Relaxed crystal structures

Cr5B2 (P4/mbm), relaxed in r2SCAN:
{"group": "P4/mbm", "cell": {"a": 4.446, "c": 7.57}, "sites": [["Cr", "2a", 0, 0, 0], ["Cr", "4f", 0, 0.5, 0.2046], ["Cr", "4h", 0.2381, 0.7381, 0.5], ["B", "4e", 0, 0, 0.2923]]}

Cr5B2 (Cmmm), relaxed in r2SCAN:
{"group": "Cmmm", "cell": {"a": 2.906, "b": 16.782, "c": 2.908}, "sites": [["Cr", "2a", 0, 0, 0], ["Cr", "4j", 0, 0.4155, 0.5], ["Cr", "4i", 0, 0.1797, 0], ["B", "4j", 0, 0.2794, 0.5]]}

Cr5B2 (C2/c), relaxed in r2SCAN:
{"group": "C2/c", "cell": {"a": 11.77, "b": 4.406, "c": 5.438, "beta": 96.7}, "sites": [["Cr", "8f", 0.0933, 0.125, 0.4321], ["Cr", "8f", 0.2235, 0.6147, 0.3033], ["Cr", "4e", 0, 0.6096, 0.25], ["B", "8f", 0.1083, 0.3252, 0.0758]]}

Cr5B2 (Cmmm), relaxed in r2SCAN:
{"group": "Cmmm", "cell": {"a": 2.924, "b": 83.42, "c": 2.928}, "sites": [["Cr", "2a", 0, 0, 0], ["Cr", "4j", 0, 0.4822, 0.5], ["Cr", "4i", 0, 0.0355, 0], ["Cr", "4j", 0, 0.4468, 0.5], ["Cr", "4i", 0, 0.071, 0], ["Cr", "4j", 0, 0.4114, 0.5], ["Cr", "4i", 0, 0.1066, 0], ["Cr", "4j", 0, 0.3766, 0.5], ["Cr", "4i", 0, 0.1427, 0], ["Cr", "4i", 0, 0.3298, 0], ["Cr", "4j", 0, 0.1899, 0.5], ["Cr", "4i", 0, 0.2169, 0], ["Cr", "4j", 0, 0.2635, 0.5], ["B", "4j", 0, 0.3491, 0.5], ["B", "4j", 0, 0.1629, 0.5], ["B", "4i", 0, 0.3026, 0], ["B", "4j", 0, 0.2905, 0.5], ["B", "4i", 0, 0.2439, 0]]}

Cr5B2 (I4/mcm), relaxed in r2SCAN:
{"group": "I4/mcm", "cell": {"a": 5.129, "c": 21.48}, "sites": [["Cr", "8h", 0.17, 0.67, 0], ["Cr", "16l", 0.337, 0.837, 0.0981], ["Cr", "16l", 0.1778, 0.6778, 0.1998], ["B", "8f", 0, 0, 0.0514], ["B", "8f", 0, 0, 0.1432]]}

Cr5B2 (Cmmm), no spin, relaxed in r2SCAN:
{"group": "Cmmm", "cell": {"a": 2.869, "b": 81.364, "c": 2.869}, "sites": [["Cr", "2a", 0, 0, 0], ["Cr", "4j", 0, 0.4827, 0.5], ["Cr", "4i", 0, 0.0345, 0], ["Cr", "4j", 0, 0.4482, 0.5], ["Cr", "4i", 0, 0.0691, 0], ["Cr", "4j", 0, 0.4138, 0.5], ["Cr", "4i", 0, 0.1038, 0], ["Cr", "4j", 0, 0.3799, 0.5], ["Cr", "4i", 0, 0.1392, 0], ["Cr", "4i", 0, 0.3323, 0], ["Cr", "4j", 0, 0.1878, 0.5], ["Cr", "4i", 0, 0.2159, 0], ["Cr", "4j", 0, 0.264, 0.5], ["B", "4j", 0, 0.3525, 0.5], ["B", "4j", 0, 0.1599, 0.5], ["B", "4i", 0, 0.3045, 0], ["B", "4j", 0, 0.2919, 0.5], ["B", "4i", 0, 0.2437, 0]]}

Cr5B2 (Pmmn), relaxed in r2SCAN:
{"group": "Pmmn", "origin": 2, "cell": {"a": 2.92, "b": 2.919, "c": 33.394}, "sites": [["Cr", "2a", 0.25, 0.25, 0.0198], ["Cr", "2a", 0.25, 0.25, 0.3025], ["Cr", "2a", 0.25, 0.25, 0.3894], ["Cr", "2a", 0.25, 0.25, 0.4778], ["Cr", "2a", 0.25, 0.25, 0.5665], ["Cr", "2a", 0.25, 0.25, 0.6553], ["Cr", "2a", 0.25, 0.25, 0.7456], ["Cr", "2a", 0.25, 0.25, 0.9321], ["Cr", "2b", 0.25, 0.75, 0.1365], ["Cr", "2b", 0.25, 0.75, 0.8143], ["B", "2a", 0.25, 0.25, 0.0881], ["B", "2a", 0.25, 0.25, 0.234], ["B", "2b", 0.25, 0.75, 0.2041], ["B", "2b", 0.25, 0.75, 0.8819]]}
